Relaxed structures from a DFT study of the Σ65 (740)[001] symmetric tilt grain boundary in diamond-cubic Si

They can include metastable forms and reference structures, such as a clean host or a free molecule. Learned potentials proposed many of the starting structures, and made any amorphous part.

One form of the boundary (Si212), relaxed in r2SCAN:
212
Lattice="5.4442 0 0 2.7221 21.9464 0 0 0 35.8448" pbc="T T T"
Si 4.873 3.068 0.098
Si 3.444 10.973 0.279
Si 4.873 18.878 0.461
Si 0.774 4.916 0.66
Si 2.076 12.822 0.765
Si 6.222 20.748 0.966
Si 4.837 6.769 1.155
Si 3.457 14.677 1.241
Si 2.161 0.698 1.411
Si 6.191 8.618 1.688
Si 2.105 16.527 1.782
Si 3.519 2.557 1.951
Si 4.788 10.45 2.178
Si 3.491 18.363 2.309
Si 2.17 4.403 2.51
Si 6.144 12.308 2.63
Si 7.604 20.237 2.783
Si 3.511 6.276 3.022
Si 4.785 14.183 3.101
Si 0.778 0.193 3.219
Si 2.111 8.108 3.571
Si 6.164 16.024 3.642
Si 4.899 2.06 3.798
Si 3.462 9.942 4.104
Si 4.815 17.857 4.203
Si 0.839 3.884 4.387
Si 2.031 11.784 4.506
Si 6.221 19.719 4.599
Si 4.944 5.771 4.823
Si 3.345 13.684 4.889
Si 4.929 21.633 4.977
Si 6.259 7.619 5.5
Si 3.531 1.541 5.636
Si 2.01 15.53 5.552
Si 4.805 9.42 6.043
Si 3.423 17.346 6.09
Si 2.22 3.395 6.277
Si 6.119 11.314 6.398
Si 7.557 19.23 6.456
Si 3.628 5.272 6.653
Si 4.654 13.183 6.709
Si 3.568 21.102 6.744
Si 2.27 7.081 7.346
Si 5.003 0.998 7.383
Si 5.942 15.042 7.352
Si 0.853 2.78 8.141
Si 3.546 8.935 8.074
Si 4.638 16.855 8.097
Si 2.029 10.728 8.264
Si 6.154 18.636 8.27
Si 4.975 4.677 8.47
Si 3.21 12.706 8.481
Si 4.978 20.603 8.504
Si 4.083 0.004 9.24
Si 1.361 6.05 9.24
Si 6.805 14.037 9.24
Si 3.191 4.677 10.011
Si 4.957 12.706 9.999
Si 3.188 20.603 9.976
Si 6.137 10.728 10.217
Si 7.456 18.636 10.21
Si 1.869 2.78 10.34
Si 4.62 8.935 10.407
Si 3.528 16.855 10.384
Si 3.163 0.998 11.098
Si 5.896 7.081 11.135
Si 2.225 15.042 11.128
Si 4.598 21.102 11.737
Si 4.539 5.272 11.828
Si 3.512 13.183 11.771
Si 6.054 19.23 12.025
Si 2.047 11.314 12.083
Si 0.502 3.395 12.204
Si 3.361 9.42 12.438
Si 4.743 17.346 12.39
Si 4.636 1.541 12.845
Si 6.156 15.53 12.928
Si 1.907 7.619 12.981
Si 3.237 21.633 13.504
Si 4.821 13.684 13.592
Si 3.223 5.771 13.658
Si 7.389 19.719 13.882
Si 6.135 11.784 13.974
Si 1.884 3.884 14.093
Si 3.351 17.857 14.278
Si 4.705 9.942 14.376
Si 3.267 2.06 14.683
Si 2.003 16.024 14.839
Si 6.056 8.108 14.91
Si 1.944 0.193 15.262
Si 3.381 14.183 15.379
Si 4.656 6.276 15.459
Si 6.007 20.237 15.698
Si 2.022 12.308 15.85
Si 0.552 4.403 15.97
Si 4.676 18.363 16.172
Si 3.378 10.45 16.302
Si 4.648 2.557 16.53
Si 6.061 16.527 16.698
Si 1.975 8.618 16.793
Si 0.561 0.698 17.069
Si 4.709 14.677 17.24
Si 3.329 6.769 17.326
Si 7.389 20.748 17.515
Si 6.091 12.822 17.715
Si 1.948 4.916 17.821
Si 3.293 18.878 18.02
Si 4.722 10.973 18.201
Si 3.293 3.068 18.383
Si 7.392 17.031 18.582
Si 6.091 9.124 18.688
Si 1.945 1.199 18.888
Si 3.329 15.178 19.077
Si 4.709 7.269 19.163
Si 6.005 21.249 19.334
Si 1.975 13.328 19.61
Si 6.061 5.419 19.704
Si 4.648 19.39 19.873
Si 3.378 11.496 20.1
Si 4.676 3.584 20.231
Si 5.996 17.543 20.432
Si 2.022 9.639 20.553
Si 0.563 1.709 20.705
Si 4.656 15.67 20.944
Si 3.381 7.763 21.024
Si 7.388 21.753 21.141
Si 6.056 13.839 21.493
Si 2.003 5.922 21.564
Si 3.267 19.887 21.72
Si 4.705 12.004 22.027
Si 3.351 4.089 22.125
Si 7.328 18.062 22.31
Si 6.135 10.163 22.429
Si 1.945 2.228 22.521
Si 3.223 16.175 22.745
Si 4.821 8.262 22.811
Si 3.237 0.313 22.899
Si 1.907 14.328 23.422
Si 6.156 6.417 23.475
Si 4.636 20.405 23.558
Si 4.743 4.601 24.012
Si 3.361 12.526 23.965
Si 5.946 18.551 24.199
Si 2.047 10.633 24.32
Si 0.61 2.717 24.378
Si 3.512 8.763 24.631
Si 4.539 16.675 24.575
Si 4.598 0.845 24.666
Si 2.225 6.905 25.275
Si 5.896 14.865 25.268
Si 3.163 20.948 25.305
Si 3.528 5.092 26.019
Si 4.62 13.012 25.996
Si 7.313 19.167 26.063
Si 2.012 3.31 26.193
Si 6.137 11.219 26.186
Si 3.188 1.343 26.427
Si 4.957 9.241 26.404
Si 3.191 17.269 26.392
Si 1.361 7.91 27.163
Si 6.805 15.896 27.163
Si 4.083 21.942 27.163
Si 4.978 1.343 27.899
Si 3.21 9.241 27.922
Si 4.975 17.269 27.933
Si 0.71 3.31 28.132
Si 2.029 11.219 28.139
Si 4.638 5.092 28.306
Si 3.546 13.012 28.329
Si 6.297 19.167 28.262
Si 5.003 20.948 29.02
Si 5.942 6.905 29.051
Si 2.27 14.865 29.057
Si 3.568 0.845 29.659
Si 4.654 8.763 29.694
Si 3.628 16.675 29.75
Si 2.113 2.717 29.947
Si 6.119 10.633 30.005
Si 7.665 18.551 30.126
Si 3.423 4.601 30.313
Si 4.805 12.526 30.36
Si 3.531 20.405 30.767
Si 2.01 6.417 30.851
Si 6.259 14.328 30.903
Si 4.929 0.313 31.426
Si 3.345 8.262 31.514
Si 4.944 16.175 31.58
Si 0.777 2.228 31.804
Si 2.031 10.163 31.897
Si 6.283 18.062 32.016
Si 4.815 4.089 32.2
Si 3.462 12.004 32.298
Si 4.899 19.887 32.605
Si 6.164 5.922 32.761
Si 2.111 13.839 32.832
Si 6.222 21.753 33.184
Si 4.785 7.763 33.302
Si 3.511 15.67 33.381
Si 2.16 1.709 33.62
Si 6.144 9.639 33.772
Si 7.614 17.543 33.893
Si 3.491 3.584 34.094
Si 4.788 11.496 34.225
Si 3.519 19.39 34.452
Si 2.105 5.419 34.621
Si 6.191 13.328 34.715
Si 7.605 21.249 34.992
Si 3.457 7.269 35.162
Si 4.837 15.178 35.248
Si 0.778 1.199 35.437
Si 2.076 9.124 35.638
Si 6.218 17.031 35.743

One form of the boundary (Si212), relaxed in r2SCAN:
212
Lattice="5.4442 0 0 2.7221 21.9464 0 0 0 35.8563" pbc="T T T"
Si 4.974 5.258 0.133
Si 3.64 13.179 0.13
Si 5.007 21.066 0.544
Si 0.892 7.118 0.597
Si 2.274 15.026 0.68
Si 3.623 1.016 0.991
Si 4.969 8.975 1.055
Si 3.643 16.868 1.251
Si 2.278 2.893 1.481
Si 6.362 10.817 1.517
Si 7.73 18.7 1.853
Si 3.623 4.753 2.002
Si 5.001 12.667 2.001
Si 3.631 20.566 2.371
Si 2.243 6.615 2.451
Si 6.354 14.532 2.521
Si 5.003 0.516 2.81
Si 3.62 8.458 2.933
Si 4.994 16.367 3.135
Si 0.908 2.389 3.322
Si 2.255 10.299 3.421
Si 6.371 18.184 3.731
Si 4.998 4.242 3.858
Si 3.65 12.145 3.863
Si 5.012 20.052 4.199
Si 0.893 6.131 4.315
Si 2.315 14.024 4.316
Si 3.618 0.015 4.622
Si 4.936 7.965 4.836
Si 3.634 15.857 5.017
Si 2.271 1.887 5.173
Si 6.341 9.773 5.313
Si 3.635 3.733 5.723
Si 4.998 11.641 5.732
Si 2.258 17.675 5.656
Si 3.644 19.546 6.041
Si 2.296 5.617 6.127
Si 6.398 13.527 6.109
Si 7.747 21.465 6.405
Si 3.61 7.462 6.759
Si 5.055 15.323 6.843
Si 0.856 1.437 7.002
Si 2.137 9.223 7.279
Si 3.569 11.006 7.509
Si 4.991 3.31 7.63
Si 6.354 17.133 7.609
Si 2.313 12.896 7.866
Si 4.946 19.03 7.937
Si 0.942 5.209 7.963
Si 6.313 21.001 8.152
Si 5.026 7.03 8.637
Si 2.312 0.937 8.75
Si 4.171 14.16 8.671
Si 5.955 12.714 9.346
Si 6.273 8.92 9.36
Si 3.584 2.754 9.493
Si 4.759 10.732 9.495
Si 3.427 18.614 9.75
Si 2.245 4.654 9.806
Si 7.349 16.813 9.867
Si 7.696 20.595 9.935
Si 4.041 6.087 10.54
Si 1.323 0.061 10.629
Si 3.161 14.933 10.593
Si 1.878 13.026 11.173
Si 5.875 4.736 11.331
Si 3.254 11.044 11.364
Si 5.879 20.71 11.394
Si 4.541 2.86 11.708
Si 1.85 9.115 11.652
Si 4.618 18.825 11.721
Si 6.047 17.045 11.916
Si 3.114 7.229 12.39
Si 4.615 15.257 12.424
Si 0.398 1.106 12.475
Si 5.904 13.357 12.979
Si 1.746 5.423 13.127
Si 7.226 21.275 13.163
Si 4.544 11.46 13.316
Si 3.147 3.539 13.545
Si 3.178 19.4 13.479
Si 5.93 9.583 13.655
Si 7.304 17.52 13.859
Si 1.82 1.71 14.232
Si 4.525 7.758 14.252
Si 3.248 15.696 14.32
Si 1.845 13.85 14.805
Si 5.845 5.917 14.949
Si 5.845 21.81 14.911
Si 3.188 11.953 15.207
Si 4.538 19.904 15.305
Si 4.502 4.045 15.442
Si 1.799 10.093 15.621
Si 5.914 18.032 15.707
Si 0.432 2.228 16.062
Si 3.183 8.265 16.161
Si 4.562 16.182 16.207
Si 4.547 0.374 16.667
Si 5.931 14.328 16.667
Si 1.805 6.429 16.758
Si 4.54 12.465 17.092
Si 3.154 20.418 17.111
Si 3.15 4.567 17.314
Si 5.906 10.607 17.543
Si 7.263 18.539 17.57
Si 1.8 2.735 17.919
Si 4.527 8.768 18.058
Si 3.192 16.689 18.061
Si 3.159 0.881 18.472
Si 7.274 14.828 18.525
Si 5.893 6.92 18.608
Si 4.543 20.93 18.919
Si 3.197 12.972 18.984
Si 4.523 5.078 19.179
Si 1.804 11.129 19.445
Si 5.888 19.054 19.41
Si 0.437 3.247 19.781
Si 3.165 9.279 19.93
Si 4.544 17.194 19.93
Si 4.535 1.381 20.3
Si 1.812 7.414 20.449
Si 5.923 15.332 20.379
Si 3.163 21.43 20.739
Si 4.546 13.489 20.861
Si 3.173 5.58 21.064
Si 5.911 11.648 21.35
Si 7.258 19.558 21.251
Si 1.795 3.763 21.66
Si 4.517 9.802 21.791
Si 3.168 17.704 21.786
Si 3.154 1.894 22.127
Si 5.852 7.922 22.244
Si 7.274 15.816 22.243
Si 4.549 21.931 22.55
Si 3.23 13.982 22.764
Si 4.532 6.089 22.945
Si 5.896 20.059 23.101
Si 1.826 12.174 23.241
Si 5.908 4.272 23.584
Si 3.168 10.306 23.66
Si 4.531 18.213 23.651
Si 4.522 2.4 23.969
Si 1.769 8.419 24.037
Si 5.87 16.33 24.055
Si 0.42 0.482 24.333
Si 4.557 14.484 24.688
Si 3.111 6.623 24.771
Si 7.31 20.51 24.93
Si 6.03 12.723 25.207
Si 4.597 10.941 25.437
Si 1.813 4.814 25.537
Si 3.175 18.637 25.558
Si 5.853 9.051 25.794
Si 3.22 2.916 25.866
Si 7.225 16.738 25.891
Si 1.853 0.945 26.08
Si 3.995 7.787 26.599
Si 3.14 14.916 26.565
Si 5.854 21.009 26.678
Si 2.212 9.232 27.274
Si 1.893 13.026 27.288
Si 3.407 11.215 27.423
Si 4.583 19.192 27.421
Si 4.739 3.332 27.678
Si 5.921 17.292 27.734
Si 0.818 5.134 27.795
Si 0.471 1.352 27.864
Si 5.005 7.014 28.521
Si 4.125 15.859 28.468
Si 6.843 21.885 28.558
Si 6.288 8.92 29.101
Si 2.287 1.236 29.322
Si 4.913 10.902 29.293
Si 2.292 17.211 29.259
Si 3.548 3.121 29.649
Si 6.316 12.831 29.58
Si 3.626 19.086 29.636
Si 2.119 4.902 29.844
Si 5.053 14.717 30.318
Si 3.551 6.689 30.352
Si 7.769 20.841 30.403
Si 2.263 8.589 30.907
Si 0.941 0.672 31.091
Si 6.42 16.524 31.056
Si 3.622 10.486 31.244
Si 4.988 2.547 31.407
Si 5.019 18.407 31.474
Si 2.237 12.363 31.583
Si 0.862 4.427 31.787
Si 4.919 6.251 32.248
Si 3.641 14.189 32.18
Si 6.346 20.236 32.16
Si 6.322 8.097 32.734
Si 2.321 0.136 32.839
Si 2.321 16.029 32.877
Si 4.978 9.994 33.135
Si 3.628 2.043 33.233
Si 3.664 17.902 33.37
Si 6.367 11.853 33.55
Si 2.253 3.914 33.635
Si 7.734 19.718 33.991
Si 3.605 5.764 34.135
Si 4.984 13.681 34.089
Si 2.235 7.619 34.595
Si 3.619 21.573 34.596
Si 6.361 15.517 34.686
Si 5.012 1.528 35.04
Si 3.627 9.481 35.02
Si 5.017 17.379 35.242
Si 0.903 3.407 35.499
Si 2.26 11.339 35.471
Si 6.367 19.212 35.847

One form of the boundary (Si212), relaxed in r2SCAN:
212
Lattice="5.4442 0 0 2.7221 21.9464 0 0 0 35.8453" pbc="T T T"
Si 2.282 13.965 0.034
Si 0.944 0 0.239
Si 5.005 7.982 0.444
Si 6.358 15.811 0.529
Si 2.268 1.867 0.823
Si 3.604 9.815 0.922
Si 2.266 17.68 1.016
Si 0.926 3.762 1.283
Si 4.999 11.626 1.471
Si 6.375 19.58 1.463
Si 2.285 5.619 1.816
Si 3.602 13.45 1.964
Si 7.716 21.442 2.039
Si 6.36 7.459 2.346
Si 4.998 15.292 2.397
Si 3.668 1.356 2.626
Si 2.28 9.317 2.836
Si 3.648 17.167 2.83
Si 4.992 3.257 3.099
Si 4.971 19.078 3.25
Si 6.307 11.124 3.408
Si 3.645 5.112 3.686
Si 2.267 12.933 3.903
Si 3.652 20.944 3.855
Si 5.027 6.938 4.255
Si 6.32 14.78 4.296
Si 2.288 0.841 4.444
Si 2.264 16.652 4.641
Si 3.657 8.803 4.702
Si 0.97 2.743 4.87
Si 6.397 18.564 4.994
Si 4.99 10.642 5.369
Si 2.275 4.596 5.544
Si 7.675 20.439 5.639
Si 3.531 12.439 5.909
Si 0.918 6.43 6.191
Si 4.946 14.278 6.184
Si 3.653 0.339 6.296
Si 3.595 16.162 6.492
Si 5.049 2.217 6.647
Si 2.322 8.317 6.563
Si 4.977 18.076 6.72
Si 3.687 4.006 7.338
Si 6.394 10.119 7.272
Si 3.681 19.898 7.362
Si 2.21 11.992 8
Si 4.958 5.824 8.083
Si 4.967 21.669 8.109
Si 6.136 13.806 8.185
Si 2.098 15.653 8.24
Si 3.624 7.723 8.422
Si 0.913 1.601 8.451
Si 6.35 17.59 8.477
Si 2.722 2.986 9.2
Si 5.444 9.113 9.2
Si 2.722 18.928 9.2
Si 4.532 1.601 9.949
Si 4.539 17.59 9.923
Si 1.821 7.723 9.979
Si 4.753 13.806 10.216
Si 3.346 15.653 10.161
Si 5.931 5.824 10.317
Si 5.922 21.669 10.292
Si 3.234 11.992 10.401
Si 7.208 19.898 11.039
Si 1.758 4.006 11.062
Si 4.495 10.119 11.128
Si 5.912 18.076 11.68
Si 0.396 2.217 11.753
Si 3.122 8.317 11.837
Si 7.294 16.162 11.908
Si 1.791 0.339 12.104
Si 4.526 6.43 12.209
Si 5.943 14.278 12.216
Si 1.913 12.439 12.491
Si 3.214 20.439 12.761
Si 3.169 4.596 12.856
Si 5.898 10.642 13.031
Si 4.492 18.564 13.407
Si 4.475 2.743 13.531
Si 1.787 8.803 13.699
Si 3.18 16.652 13.759
Si 3.157 0.841 13.956
Si 5.861 6.938 14.145
Si 4.569 14.78 14.104
Si 3.177 12.933 14.498
Si 7.236 20.944 14.546
Si 1.799 5.112 14.714
Si 4.581 11.124 14.993
Si 5.917 19.078 15.151
Si 0.453 3.257 15.301
Si 3.164 9.317 15.564
Si 7.24 17.167 15.57
Si 1.776 1.356 15.775
Si 5.89 15.292 16.003
Si 4.528 7.459 16.055
Si 1.842 13.45 16.436
Si 3.172 21.442 16.361
Si 3.159 5.619 16.584
Si 5.889 11.626 16.929
Si 4.513 19.58 16.937
Si 4.518 3.762 17.118
Si 3.178 17.68 17.385
Si 1.84 9.815 17.478
Si 3.177 1.867 17.577
Si 4.53 15.811 17.871
Si 5.884 7.982 17.957
Si 4.5 0 18.162
Si 3.162 13.965 18.366
Si 1.808 6.135 18.452
Si 5.899 20.079 18.746
Si 4.562 12.132 18.845
Si 5.9 4.266 18.938
Si 7.24 18.185 19.206
Si 1.791 2.367 19.386
Si 3.167 10.32 19.394
Si 5.881 16.327 19.739
Si 4.564 8.497 19.887
Si 0.45 0.505 19.962
Si 3.168 6.655 20.32
Si 1.806 14.487 20.268
Si 4.498 20.591 20.548
Si 4.518 4.779 20.753
Si 5.886 12.63 20.759
Si 3.175 18.69 21.022
Si 3.195 2.868 21.172
Si 1.859 10.822 21.33
Si 4.521 16.834 21.609
Si 4.514 1.002 21.777
Si 5.899 9.013 21.825
Si 1.846 7.166 22.219
Si 3.139 15.008 22.178
Si 5.879 21.106 22.367
Si 5.903 5.295 22.564
Si 4.509 13.143 22.625
Si 7.197 19.204 22.792
Si 1.77 3.382 22.916
Si 3.176 11.304 23.292
Si 5.891 17.35 23.467
Si 0.492 1.508 23.562
Si 4.635 9.508 23.832
Si 3.22 7.669 24.107
Si 7.249 15.516 24.114
Si 4.513 21.608 24.219
Si 4.571 5.785 24.415
Si 5.844 13.629 24.486
Si 3.19 3.871 24.643
Si 3.118 19.729 24.57
Si 1.773 11.828 25.195
Si 4.486 2.048 25.284
Si 4.48 17.941 25.261
Si 5.956 9.955 25.923
Si 3.2 0.277 26.031
Si 3.209 16.123 26.006
Si 2.031 8.14 26.107
Si 6.069 6.294 26.162
Si 4.543 14.224 26.344
Si 1.817 4.356 26.4
Si 7.254 20.345 26.374
Si 5.444 3.019 27.123
Si 2.722 12.833 27.123
Si 5.444 18.96 27.123
Si 3.628 4.356 27.846
Si 6.346 14.224 27.901
Si 3.635 20.345 27.872
Si 4.82 6.294 28.084
Si 3.414 8.14 28.139
Si 2.244 0.277 28.214
Si 2.236 16.123 28.24
Si 4.932 9.955 28.323
Si 0.958 2.048 28.961
Si 6.409 17.941 28.985
Si 3.671 11.828 29.051
Si 2.255 3.871 29.603
Si 7.771 19.729 29.676
Si 0.873 5.785 29.831
Si 5.044 13.629 29.76
Si 6.375 21.608 30.027
Si 2.224 7.669 30.139
Si 3.64 15.516 30.132
Si 6.253 9.508 30.414
Si 4.952 1.508 30.684
Si 4.998 17.35 30.779
Si 2.268 11.304 30.954
Si 3.675 3.382 31.329
Si 3.692 19.204 31.453
Si 6.379 13.143 31.621
Si 4.986 5.295 31.682
Si 5.01 21.106 31.879
Si 3.598 7.166 32.027
Si 2.305 15.008 32.068
Si 4.989 9.013 32.421
Si 0.93 1.002 32.468
Si 6.367 16.834 32.637
Si 3.585 10.822 32.916
Si 2.249 2.868 33.073
Si 7.714 18.69 33.224
Si 0.926 4.779 33.493
Si 5.002 12.63 33.487
Si 6.391 20.591 33.698
Si 2.276 6.655 33.926
Si 3.638 14.487 33.977
Si 4.994 0.505 34.284
Si 6.324 8.497 34.359
Si 5.007 16.327 34.507
Si 3.653 2.367 34.86
Si 2.277 10.32 34.852
Si 3.649 18.185 35.04
Si 4.988 4.266 35.307
Si 6.326 12.132 35.401
Si 4.99 20.079 35.5
Si 3.636 6.135 35.794

The cleaved cell (Si212), relaxed in r2SCAN:
212
Lattice="5.4442 0 0 2.7221 21.9464 0 0 0 48.8448" pbc="T T F"
Si 2.572 1.688 6.805
Si 2.651 15.632 7.011
Si 5.542 7.644 7.182
Si 4.767 21.488 7.549
Si 5.627 19.245 7.599
Si 3.218 13.503 7.737
Si 5.098 5.446 7.8
Si 2.408 11.267 7.818
Si 0.725 3.191 7.935
Si 4.428 17.118 8.095
Si 3.695 9.173 8.274
Si 4.392 1.655 8.391
Si 6.256 15.63 8.574
Si 1.941 7.626 8.738
Si 2.919 21.635 8.91
Si 5.057 13.657 9.109
Si 3.243 5.677 9.245
Si 7.188 19.639 9.37
Si 6.295 11.698 9.594
Si 1.878 3.865 9.873
Si 3.262 17.892 9.991
Si 4.824 9.932 10.193
Si 3.214 2.023 10.375
Si 1.996 16.018 10.552
Si 1.792 0.152 10.724
Si 6.145 8.069 10.701
Si 3.467 14.167 10.923
Si 4.654 6.266 11.111
Si 5.914 20.249 11.257
Si 2.104 12.316 11.497
Si 5.96 4.403 11.686
Si 4.633 18.381 11.831
Si 3.433 10.461 12.038
Si 4.621 2.526 12.198
Si 6.031 16.531 12.371
Si 2.033 8.621 12.552
Si 0.53 0.662 12.652
Si 4.714 14.658 12.863
Si 3.348 6.743 13.01
Si 7.326 20.742 13.094
Si 6.131 12.829 13.357
Si 1.938 4.907 13.512
Si 3.248 18.889 13.664
Si 4.767 10.989 13.912
Si 3.274 3.048 14.046
Si 7.372 17.031 14.239
Si 6.111 9.124 14.403
Si 1.922 1.169 14.488
Si 3.322 15.172 14.704
Si 4.733 7.254 14.843
Si 5.984 21.233 14.952
Si 1.983 13.33 15.271
Si 6.068 5.404 15.397
Si 4.617 19.39 15.512
Si 3.395 11.507 15.785
Si 4.665 3.568 15.889
Si 5.977 17.546 16.082
Si 2.045 9.642 16.248
Si 0.55 1.685 16.324
Si 4.648 15.665 16.579
Si 3.391 7.752 16.695
Si 7.37 21.738 16.767
Si 6.054 13.841 17.147
Si 2.01 5.911 17.244
Si 3.253 19.882 17.368
Si 4.712 12.008 17.706
Si 3.35 4.07 17.789
Si 7.313 18.06 17.958
Si 6.142 10.163 18.107
Si 1.934 2.208 18.152
Si 3.215 16.173 18.385
Si 3.229 0.3 18.536
Si 4.832 8.255 18.479
Si 6.158 6.405 19.147
Si 1.905 14.329 19.076
Si 4.625 20.398 19.204
Si 3.36 12.528 19.632
Si 4.743 4.585 19.673
Si 5.937 18.547 19.85
Si 0.607 2.698 20.021
Si 2.053 10.631 19.991
Si 4.53 16.672 20.22
Si 4.59 0.831 20.308
Si 3.515 8.756 20.293
Si 2.23 6.894 20.938
Si 5.891 14.866 20.918
Si 3.156 20.939 20.954
Si 3.526 5.074 21.678
Si 4.62 13.013 21.655
Si 7.304 19.161 21.715
Si 2.009 3.291 21.843
Si 6.136 11.218 21.847
Si 3.184 17.265 22.041
Si 3.186 1.324 22.076
Si 4.961 9.237 22.062
Si 1.364 7.905 22.819
Si 6.799 15.894 22.814
Si 4.077 21.928 22.814
Si 4.972 1.325 23.553
Si 3.211 9.238 23.576
Si 4.968 17.265 23.586
Si 0.707 3.291 23.786
Si 2.033 11.218 23.792
Si 6.291 19.161 23.916
Si 4.639 5.075 23.96
Si 3.546 13.014 23.98
Si 5.942 6.893 24.7
Si 2.266 14.864 24.708
Si 4.993 20.939 24.676
Si 3.562 0.831 25.317
Si 4.66 8.755 25.343
Si 3.621 16.672 25.406
Si 2.107 2.701 25.608
Si 6.12 10.63 25.651
Si 7.655 18.546 25.783
Si 3.423 4.585 25.965
Si 4.808 12.527 26.003
Si 3.521 20.399 26.425
Si 2.014 6.405 26.494
Si 6.257 14.329 26.554
Si 4.916 0.301 27.092
Si 3.348 8.253 27.159
Si 4.937 16.173 27.238
Si 0.771 2.21 27.471
Si 2.04 10.16 27.531
Si 6.273 18.059 27.673
Si 4.812 4.073 27.854
Si 3.465 12.008 27.934
Si 4.885 19.881 28.266
Si 6.166 5.909 28.4
Si 2.114 13.842 28.479
Si 4.796 7.754 28.941
Si 6.209 21.742 28.855
Si 3.508 15.67 29.045
Si 2.142 1.69 29.302
Si 6.154 9.637 29.399
Si 7.603 17.542 29.551
Si 3.483 3.564 29.746
Si 4.805 11.502 29.845
Si 3.501 19.389 30.113
Si 2.108 5.407 30.255
Si 6.199 13.334 30.362
Si 7.578 21.237 30.675
Si 3.468 7.256 30.799
Si 4.838 15.176 30.915
Si 0.756 1.176 31.129
Si 2.103 9.125 31.248
Si 6.207 17.034 31.403
Si 4.849 3.048 31.604
Si 3.471 10.983 31.734
Si 4.848 18.88 31.967
Si 0.766 4.898 32.123
Si 2.104 12.828 32.243
Si 6.188 20.74 32.502
Si 4.856 6.755 32.633
Si 3.467 14.676 32.767
Si 2.111 0.67 32.979
Si 6.223 8.618 33.129
Si 2.098 16.531 33.282
Si 3.481 2.533 33.454
Si 4.847 10.469 33.603
Si 3.459 18.379 33.811
Si 2.138 4.389 33.975
Si 6.204 12.318 34.118
Si 7.545 20.232 34.343
Si 3.511 6.243 34.483
Si 4.825 14.168 34.618
Si 0.718 0.165 34.811
Si 2.174 8.11 34.979
Si 6.159 16.032 35.139
Si 4.815 2.031 35.327
Si 3.546 9.96 35.508
Si 4.783 17.88 35.694
Si 0.769 3.874 35.825
Si 2.144 11.801 35.972
Si 6.149 19.735 36.177
Si 4.897 5.743 36.317
Si 3.472 13.666 36.472
Si 4.788 21.593 36.651
Si 6.293 7.584 36.846
Si 2.079 15.522 36.988
Si 3.397 1.53 37.156
Si 4.97 9.448 37.366
Si 3.367 17.388 37.543
Si 2.084 3.394 37.725
Si 6.341 11.304 37.916
Si 7.406 19.226 38.104
Si 3.569 5.193 38.166
Si 4.875 13.154 38.292
Si 3.379 21.096 38.468
Si 2.25 7.058 38.681
Si 6.148 15.03 38.83
Si 4.761 0.992 38.968
Si 3.721 8.833 39.27
Si 4.632 16.777 39.439
Si 0.678 2.804 39.597
Si 2.487 10.797 39.735
Si 5.808 18.765 39.919
Si 4.815 4.746 40.124
Si 3.689 12.769 40.268
Si 4.554 20.725 40.452
Si 1.12 6.299 40.598
Si 1.864 14.262 40.733
Si 3.609 0.314 40.906
Si 2.531 2.566 41.046
Si 5.279 8.404 41.046
Si 6.094 10.642 41.109
Si 3.069 16.383 41.21
Si 7.653 18.62 41.284
Si 2.97 4.759 41.679
Si 5.532 12.777 41.821
Si 2.734 20.761 42.04
